Relaxed surfaces of GaAsO4 (Cmmm)

Miller indices refer to the conventional cell with roughly a = 6.4 Å, b = 6.3 Å, c = 2.9 Å. A slab's termination, or an adsorbate's site, needn't be the most stable one. Unless it was free, the lattice is the bulk crystal's, which may come from another functional.

A (100) slab (5 As, 5 Ga and 20 O atoms), relaxed in r2SCAN:
30
Lattice="2.8782 0 0 0 6.1055 0 0 0 29.3594" pbc="T T F"
O 0 0 6.914
As 1.439 0 8.028
O 1.439 1.839 8.055
O 1.439 4.267 8.055
Ga 0 3.053 8.319
O 0 0 9.326
O 0 3.053 10.25
Ga 0 0 11.34
O 1.439 1.264 11.422
O 1.439 4.841 11.422
As 1.439 3.053 11.461
O 0 3.053 12.633
O 0 0 13.475
As 1.439 0 14.68
O 1.439 1.803 14.68
Ga 0 3.053 14.68
O 1.439 4.302 14.68
O 0 0 15.885
O 0 3.053 16.727
O 1.439 1.264 17.937
As 1.439 3.053 17.898
O 1.439 4.841 17.937
Ga 0 0 18.02
O 0 3.053 19.11
O 0 0 20.033
Ga 0 3.053 21.04
As 1.439 0 21.331
O 1.439 1.839 21.304
O 1.439 4.267 21.304
O 0 0 22.445
